Relaxed structures: amorphous Hf48Zr40Sc12 oxide

A learned potential made each cell by melting and quenching, and DFT then relaxed it at 0 K.

A cell of the glass, with its volume free (Hf16O66Sc4Zr14), relaxed in r2SCAN+rVV10:
100
Lattice="10.7517 0 0 0 10.7517 0 0 0 10.7517" pbc="T T T"
O 4.282 3.731 0.094
O 6.264 9.083 0.375
Hf 1.182 3.779 0.524
Zr 5.561 5.196 0.533
O 1.759 1.774 0.624
O 1.407 5.956 0.813
O 9.497 6.856 0.807
Sc 4.347 8.308 0.795
O 6.099 0.835 1.065
Zr 0.255 8.117 1.138
O 3.87 10.387 1.137
Zr 7.627 7.847 1.205
O 9.264 9.313 1.17
Hf 7.21 2.408 1.365
O 10.121 4.275 1.614
O 8.943 1.702 1.663
O 0.959 10.195 1.724
O 5.753 6.948 1.814
O 6.37 4.187 2.143
O 3.06 7.802 2.308
Hf 9.649 0.049 2.486
O 1.724 3.62 2.544
Hf 2.135 1.434 2.649
Hf 5.078 0.26 2.777
O 4.032 2.115 2.84
Sc 2.076 5.897 2.78
O 4.079 5.264 2.884
O 0.448 7.586 3.054
O 0.215 1.622 3.237
O 8.331 7.573 3.226
O 6.504 1.977 3.272
O 5.54 9.043 3.339
Hf 10.547 3.646 3.529
O 7.876 10.368 3.508
Zr 4.603 7.182 3.596
Hf 5.129 3.663 3.704
O 3.032 10.471 3.687
O 8.986 4.843 4.092
Zr 1.565 9.017 4.125
O 0.756 5.359 4.175
O 10.566 10.093 4.175
Hf 9.877 6.654 4.543
Hf 7.223 8.578 4.604
O 8.941 2.138 4.703
O 2.847 7.343 4.666
O 5.254 0.619 4.827
O 2.207 1.777 4.836
Hf 7.264 1.009 4.968
O 5.875 7.008 5.14
O 6.486 4.026 5.199
Sc 0.136 1.069 5.385
O 3.973 4.438 5.4
O 0.26 3.183 5.635
O 0.483 7.89 5.7
Zr 3.543 0.369 5.849
O 8.509 7.551 5.784
Zr 8.504 3.856 5.873
O 7.341 9.992 6.02
O 1.608 10.223 6.047
Hf 2.378 3.334 6.124
O 9.729 5.505 6.469
Sc 2.147 6.815 6.463
O 4.14 9.321 6.513
Zr 5.505 5.362 6.724
O 9.891 0.163 6.876
O 7.217 1.741 6.85
O 3.815 2.02 6.929
O 1.636 5.055 6.944
O 7.411 4.82 7.444
Hf 0.331 9.306 7.481
O 3.877 6.625 7.625
O 9.198 3.102 7.683
Zr 8.506 6.769 7.683
O 6.486 7.102 7.757
O 1.68 2.71 7.948
Zr 8.131 10.6 7.917
Zr 0.114 4.111 8.035
Hf 4.951 8.398 7.987
O 5.115 4.071 8.187
O 1.43 7.659 8.181
O 9.184 8.706 8.195
O 6.254 9.914 8.506
Zr 7.147 2.863 8.567
O 9.787 5.811 9.018
Zr 3.678 2.829 9.065
O 0.833 10.3 9.094
O 5.576 1.888 9.331
O 8.025 1.161 9.371
O 3.436 0.842 9.531
O 2.11 4.543 9.575
O 3.995 9.118 9.605
Zr 2.382 6.573 9.664
O 10.406 3.589 10.017
Hf 5.317 0.035 10.098
O 4.211 6.566 10.449
O 7.421 3.762 10.527
Hf 2.097 10.511 10.55
O 7.297 6.263 10.618
O 1.867 8.366 10.715
Hf 9.083 5.058 10.75

A cell of the glass, with its volume free (Hf16O64Sc4Zr13), relaxed in r2SCAN+rVV10:
97
Lattice="10.41 0 0 0 10.41 0 0 0 10.41" pbc="T T T"
O 1.534 0.476 0.046
O 7.649 5.463 0.029
O 4.946 8.688 0.059
O 4.268 1.213 0.283
O 7.539 2.917 0.494
O 4.587 3.908 0.51
O 6.96 10.257 0.584
O 0.581 7.426 0.667
Sc 3.304 9.816 0.658
Hf 9.248 6.353 0.959
O 5.627 6.578 1.106
Zr 6.376 4.633 1.304
O 1.885 2.83 1.352
O 8.251 8.072 1.454
O 9.525 10.346 1.522
O 9.766 2.415 1.694
Hf 6.249 8.526 1.737
Zr 7.829 1.424 1.8
Hf 3.851 2.487 1.842
O 0.318 5.044 1.774
O 3.098 6.151 1.779
Hf 0.869 1.068 1.881
O 2.063 9.04 2.189
O 4.65 9.59 2.44
O 5.823 2.24 2.485
Hf 1.446 7.122 2.46
O 8.117 5.206 2.554
O 2.774 1.029 2.899
Hf 9.702 3.867 3.109
O 9.885 7.13 3.082
O 7.477 9.951 3.211
O 5.644 4.954 3.315
Zr 9.457 9.208 3.315
O 3.329 3.579 3.537
O 8.093 2.561 3.59
O 6.452 7.581 3.601
O 0.351 0.27 3.706
Hf 3.69 5.524 3.804
Hf 3.227 9.533 3.841
O 1.59 5.737 4.12
O 3.458 7.553 4.273
O 0.511 2.911 4.381
Hf 7.309 5.878 4.39
Zr 6.173 2.599 4.488
O 0.921 8.384 4.563
Sc 2.452 2.178 4.798
O 9.25 4.88 4.931
Zr 6.892 9.09 5.039
O 4.402 1.889 5.153
O 4.86 9.359 5.249
Zr 0.146 6.566 5.329
O 8.432 7.405 5.277
O 8.988 9.931 5.422
O 2.463 0.115 5.547
O 6.631 4.278 5.535
O 6.722 0.941 5.552
O 3.982 5.486 5.848
Hf 0.575 9.76 6.066
O 6.156 6.931 6.231
Hf 10.264 3.371 6.254
Zr 4.16 7.613 6.436
Sc 4.591 0.521 6.631
O 1.852 2.985 6.626
O 10.371 1.233 6.795
O 0.585 5.145 6.884
O 10.235 7.894 6.928
Hf 8.216 0.852 7.019
O 2.298 7.065 7.093
O 7.159 9.32 7.09
O 8.489 2.891 7.219
Hf 5.88 5.024 7.286
O 4.374 3.626 7.384
Zr 2.67 4.821 7.484
Zr 8.214 7.511 7.632
O 7.899 5.537 7.746
O 4.588 9.091 7.777
O 1.19 9.692 8.031
O 3.396 1.138 8.12
O 5.985 1.164 8.146
O 4.551 6.208 8.376
Zr 1.453 1.335 8.536
O 8.51 0.208 8.844
O 6.329 3.801 8.846
Zr 1.126 7.651 8.812
Hf 6.086 9.7 9.042
Hf 4.65 2.563 9.105
O 2.584 3.275 9.143
O 0.017 2.799 9.175
Zr 8.397 3.91 9.157
O 9.523 7.725 9.247
O 7.194 8.106 9.294
O 2.165 5.75 9.408
O 9.925 5.184 9.739
O 2.707 8.25 9.9
Hf 3.982 6.738 10.293
Sc 8.82 9.309 10.295
Zr 1.134 4.128 10.363

A cell of the glass, with its volume free (Hf16O64Sc4Zr13), relaxed in r2SCAN+rVV10:
97
Lattice="10.695 0 0 0 10.695 0 0 0 10.695" pbc="T T T"
Sc 3.991 10.582 0.089
Zr 3.365 7.631 0.205
Hf 0.747 1.412 0.252
O 2.398 5.769 0.261
O 2.179 9.307 0.543
O 5.435 1.279 0.66
O 7.445 6.856 0.714
Zr 9.476 6.736 0.765
O 10.379 8.501 0.999
O 4.988 6.431 1.089
Hf 7.447 0.956 1.193
Hf 1.124 4.634 1.325
O 4.778 9.09 1.409
O 7.708 9.708 1.443
O 4.104 3.884 1.529
O 0.556 2.731 1.833
O 3.182 0.769 2.006
O 0.603 0.119 2.094
O 0.219 6.185 2.118
Hf 6.468 8.189 2.063
O 2.788 7.472 2.328
O 8.979 1.02 2.543
Hf 4.634 2.162 2.452
O 6.744 2.411 2.455
Zr 2.299 9.505 2.6
Hf 9.634 9.544 2.661
O 8.641 4.618 2.807
O 8.58 7.675 2.797
Hf 4.286 5.565 2.943
O 2.299 4.932 2.994
Hf 0.839 1.658 3.549
O 0.661 8.585 3.548
O 6.079 6.69 3.583
Zr 8.42 2.78 3.723
Zr 1.448 6.645 3.856
O 6.538 9.233 3.888
O 5.076 1.271 4.139
Zr 8.205 6.045 4.07
O 4.648 3.939 4.199
O 3.697 9.38 4.16
O 2.569 2.297 4.276
O 1.518 -0.001 4.546
O 10.171 6.323 4.501
O 10.2 2.548 4.604
O 3.664 6.616 4.584
O 9.397 9.888 4.796
Zr 5.05 8.132 5.028
O 7.514 1.454 5.134
O 7.385 4.098 5.057
Hf 3.521 0.467 5.168
O 1.408 5.13 5.439
Sc 5.865 2.64 5.474
Hf 7.447 10.189 5.492
Hf 2.898 3.861 5.691
O 1.565 7.655 6.03
Zr 0.558 9.438 6.046
O 5.326 10.3 6.085
O 8.386 6.196 6.208
O 6.796 8.233 6.316
O 4.058 2.146 6.418
Hf 10.566 6.075 6.45
O 9.945 8.018 6.841
O 2.505 10.584 6.873
O 3.837 5.049 6.954
O 4.305 8.089 6.966
Sc 7.874 4.44 7.062
O 9.802 4.303 7.334
O 1.755 3.016 7.356
O 6.659 2.867 7.466
Zr 2.934 6.727 7.546
O 7.793 10.156 7.6
Hf 8.163 7.667 7.755
O 1.176 5.712 8.031
Hf 5.485 9.419 8
O 0.065 10.152 7.957
Zr 2.865 1.498 8.065
O 7.598 5.79 8.546
O 4.924 0.584 8.747
Sc 9.225 0.603 8.743
Zr 0.444 4.032 8.857
O 4.008 2.879 9.114
O 2.004 7.837 9.143
O 6.639 8.105 9.062
Zr 5.981 2.32 9.236
O 10.395 2.18 9.325
O 4.255 6.25 9.302
O 9.573 7.655 9.455
O 4.3 8.993 9.592
Zr 0.449 8.949 9.743
O 2.252 0.717 9.86
Hf 6.243 6.251 9.935
O 7.745 1.483 9.983
O 5.91 4.218 10.117
Hf 3.798 4.423 10.317
O 1.819 3.383 10.374
O 10.071 10.683 10.432
O 10.308 5.015 10.548

A cell of the glass, with its volume free (Hf16O66Sc4Zr14), relaxed in r2SCAN+rVV10:
100
Lattice="10.7403 0 0 0 10.7403 0 0 0 10.7403" pbc="T T T"
O 7.004 3.47 0.038
Hf 7.214 0.525 0.138
O 3.055 2.637 0.304
Zr 2.028 0.818 0.372
Hf 5.02 3.102 0.375
O 3.777 5.135 0.408
O 8.806 5.591 0.462
Hf 1.786 4.276 0.624
O 6.294 6.385 0.592
O 9.583 8.033 0.649
O 0.448 2.154 0.696
O 1.258 6.363 0.693
O 0.891 9.881 0.657
O 6.488 9.604 1.148
O 5.734 1.299 1.462
O 4.015 7.786 1.451
O 8.629 0.628 1.721
O 0.066 4.318 1.739
Zr 4.471 9.774 1.658
O 8.555 3.23 1.836
Sc 7.226 4.963 1.825
Hf 10.273 6.351 1.822
Zr 9.996 9.641 1.961
O 5.248 3.889 2.224
O 3.041 0.603 2.268
Zr 4.111 5.867 2.399
Zr 10.173 2.367 2.542
O 2.723 4.279 2.601
O 0.252 8.095 2.789
Zr 6.996 0.291 3.062
O 0.156 0.42 3.108
O 8.646 5.848 3.053
O 8.341 9.242 3.178
O 5.867 6.011 3.415
O 5.309 10.013 3.507
Hf 4.146 2.541 3.593
O 6.099 1.98 4.037
O 2.01 2.51 4.012
O 0.502 5.705 4.02
O 2.985 6.368 3.974
Hf 1.903 0.473 4.197
O 9.903 3.238 4.29
O 2.634 9.312 4.288
Sc 1.362 7.669 4.43
Hf 2.033 4.507 4.675
Zr 9.398 5.381 4.837
O 7.815 0.283 4.931
O 3.875 0.898 4.904
O 4.015 3.879 5.143
Zr 8.22 8.849 5.129
O 9.909 7.728 5.182
O 6.225 8.525 5.241
Hf 5.707 6.59 5.299
Hf 4.4 9.569 5.439
O 7.762 6.624 5.631
O 0.957 0.796 5.904
Zr 6.346 1.386 5.983
O 4.104 7.581 5.981
O 8.439 4.057 6.113
Sc 9.683 2.426 6.173
O 0.723 3.541 6.334
O 1.273 8.154 6.381
O 2.307 5.558 6.517
O 9.987 5.842 6.929
O 8.985 9.53 6.918
O 5.588 10.55 6.883
O 6.037 3.081 6.972
O 5.883 5.553 7.016
O 8.024 1.491 7.28
Hf 10.272 7.916 7.324
O 3.31 9.607 7.253
Hf 1.737 1.845 7.449
O 3.819 1.81 7.447
Hf 7.885 5.573 7.448
Hf 4.231 4.152 7.468
Zr 2.809 7.564 7.572
Hf 0.87 4.93 7.909
O 10.511 1.73 8.026
O 2.393 3.647 8.323
Zr 9.368 0.089 8.475
O 3.864 6.005 8.498
Zr 4.157 0.144 8.558
O 0.934 6.867 8.587
O 8.473 7.153 8.593
Hf 6.998 2.756 8.733
O 8.446 4.196 8.792
O 10.707 9.308 8.818
O 2.124 0.692 9.063
O 5.16 3.737 9.178
O 5.897 8.117 9.419
O 5.886 1.171 9.458
O 2.932 8.2 9.591
O 0.346 4.304 9.795
O 8.136 9.82 9.824
O 8.596 1.699 9.857
Zr 4.488 6.945 10.195
Sc 1.012 8.144 10.27
Zr 7.639 7.733 10.365
O 3.885 10.537 10.624
Hf 9.307 3.674 10.65

A cell of the glass, with its volume free (Hf16O64Sc4Zr13), relaxed in r2SCAN+rVV10:
97
Lattice="10.7049 0 0 0 10.7049 0 0 0 10.7049" pbc="T T T"
O 9.62 2.962 0.046
O 10.008 0.549 0.152
Hf 0.022 4.838 0.237
Zr 5.107 3.206 0.295
Hf 1.912 7.747 0.272
O 7.594 7.905 0.513
O 8.78 5.319 0.553
O 0.413 9.086 0.647
Hf 8.287 1.55 0.691
Hf 3.287 0.577 0.785
O 3.313 9.344 0.811
O 5.706 5.021 1.1
O 0.565 6.46 1.367
O 3.874 2.464 1.692
Hf 7.567 4.402 1.7
O 5.42 7.44 1.899
O 1.716 1.097 2.037
O 6.793 2.252 1.962
O 8.915 9.537 1.973
Hf 0.051 10.582 1.995
O 4.755 0.102 2.228
O 0.694 4.038 2.208
O 2.596 7.618 2.209
O 3.306 4.919 2.43
O 9.412 1.418 2.486
Zr 7.573 8.084 2.539
Hf 4.165 8.842 2.763
O 7.243 6.038 2.864
Hf 2.358 3.149 3.006
Zr 1.651 6.056 3.036
Hf 5.126 5.641 3.307
Hf 5.314 1.718 3.415
O 8.504 4.052 3.419
O 5.491 3.712 3.705
O 0.666 9.806 3.709
O 6.245 8.998 3.763
O 9.008 7.436 4.006
Zr 9.7 2.645 4.078
O 3.442 1.861 4.222
O 3.877 6.903 4.244
O 3.417 9.759 4.333
O 0.944 2.254 4.525
O 2.121 4.554 4.621
O 0.99 7.111 4.644
Zr 2.115 0.385 4.843
Zr 8.332 5.67 4.829
O 6.076 0.895 5.076
O 6.329 5.901 5.123
Hf 10.383 8.651 5.057
O 9.995 4.358 5.419
O 8.642 1.792 5.477
O 8.619 9.623 5.574
Hf 6.622 9.661 5.649
Sc 2.684 6.828 5.859
O 0.34 10.515 5.993
Zr 1.097 3.721 6.217
Sc 6.882 2.232 6.601
O 8.576 6.486 6.708
O 2.759 8.611 6.671
O 2.5 0.785 6.8
O 5.818 8.274 6.808
Zr 9.342 0.554 6.996
O 7.047 4.18 7.04
O 0.211 8.259 6.966
O 1.347 5.605 7.147
Sc 6.166 6.226 7.083
O 7.267 0.02 7.372
O 0.163 2.2 7.439
O 2.761 3.45 7.384
O 4.026 6.223 7.433
Hf 1.491 9.826 7.728
O 5.452 1.822 7.868
Zr 10.231 6.594 7.922
O 8.373 2.165 8.21
Hf 3.531 1.775 8.286
Sc 4.012 8.274 8.299
O 4.091 10.339 8.335
O 10.36 10.489 8.586
Hf 7.965 4.096 8.847
O 9.791 4.789 8.815
Zr 2.736 5.14 8.772
Zr 5.975 10.645 8.974
O 6.63 5.762 9.139
O 2.13 8.662 9.179
O 9.528 7.738 9.321
Zr 0.232 1.94 9.456
O 4.005 3.684 9.505
O 5.69 8.64 9.494
O 2.115 0.997 9.681
O 1.169 6.181 9.69
O 1.331 3.619 9.865
O 3.786 6.712 10.055
O 4.829 1.23 10.268
O 7.547 10.691 10.354
O 7.111 3.152 10.469
Zr 9.151 9.207 10.508
Hf 5.829 6.959 10.589

A cell of the glass, with its volume free (Hf16O64Sc4Zr13), relaxed in r2SCAN+rVV10:
97
Lattice="10.5555 0 0 0 10.5555 0 0 0 10.5555" pbc="T T T"
Sc 4.835 8.131 0.106
O 1.601 5.274 0.285
Hf 7.709 7.007 0.815
Hf 10.298 9.494 0.997
O 9.353 5.712 1.238
O 4.372 0.899 1.334
O 6.407 2.796 1.277
O 0.117 3.127 1.258
O 3.913 4.225 1.331
O 3.771 6.708 1.349
O 0.693 7.628 1.445
O 3.485 9.101 1.427
O 1.321 0.144 1.52
Hf 8.279 3.846 1.694
O 6.769 5.357 1.705
Hf 1.773 4.058 1.813
O 6.009 7.776 2.062
O 8.717 8.052 2.251
Hf 4.634 2.589 2.39
O 8.995 2.261 2.696
O 2.448 2.43 2.65
Hf 2.374 7.796 2.708
O 6.764 10.244 2.719
Sc 0.561 1.473 2.771
Hf 5.045 5.88 2.757
Zr 4.66 10.055 2.866
O 9.741 10.386 2.899
O 1.362 5.533 3.14
Zr 10.016 6.53 3.109
O 8.775 4.85 3.629
Hf 7.306 8.448 3.726
Zr 7.848 1.103 3.754
O 6.306 2.424 3.758
O 4.388 4.157 3.89
O 0.635 8.105 3.903
O 3.025 9.289 3.889
O 3.548 6.666 3.959
O 4.205 1.128 4.077
O 6.249 6.585 4.392
O 1.047 0.664 4.584
O 5.554 9.066 4.584
O 8.751 7.228 4.734
Zr 10.341 9.681 4.905
O 1.182 3.512 5.013
O 8.26 9.912 5.013
Zr 2.629 4.94 5.073
Hf 7.79 5.408 5.297
O 8.638 2.006 5.417
Hf 5.116 2.466 5.447
Sc 2.749 10.455 5.473
O 6.293 4.131 6.004
O 1.404 6.142 6.014
Hf 5.27 7.77 6.049
Zr 10.336 2.798 6.237
O 6.26 1.066 6.322
O 1.226 9.219 6.398
O 3.716 3.687 6.482
O 9.148 4.616 6.57
O 3.958 6.313 6.599
O 3.775 1.205 6.682
O 3.758 8.989 6.715
O 10.258 0.65 6.779
O 6.834 6.483 7.02
Zr 8.144 0.739 7.147
Zr 2.132 7.489 7.196
O 6.244 8.943 7.384
Zr 5.195 4.959 7.637
O 8.877 9.446 7.771
Hf 5.021 0.001 7.93
O 0.971 2.903 7.895
O 9.005 2.438 8.057
O 0.242 7.684 8.14
Hf 2.878 2.389 8.197
Hf 0.319 9.839 8.343
O 2.077 0.409 8.463
Zr 8.442 4.435 8.521
Zr 7.699 7.996 8.479
O 6.464 3.79 8.714
O 6.871 0.6 8.797
O 3.776 4.099 8.889
O 2.363 6.805 9.104
O 4.5 1.549 9.216
O 10.279 4.771 9.262
O 5.049 6.435 9.354
O 7.968 6.18 9.46
O 4.183 9.534 9.476
Hf 10.519 2.546 9.78
Sc 6.391 2.2 9.933
Zr 0.338 6.662 9.948
O 10.055 0.531 9.966
O 1.251 9.185 10.082
O 2.014 2.249 10.207
Hf 3.487 5.494 10.224
O 6.761 8.43 10.182
O 8.485 3.193 10.341
O 9.304 8.165 10.252
Zr 2.741 0.182 10.515
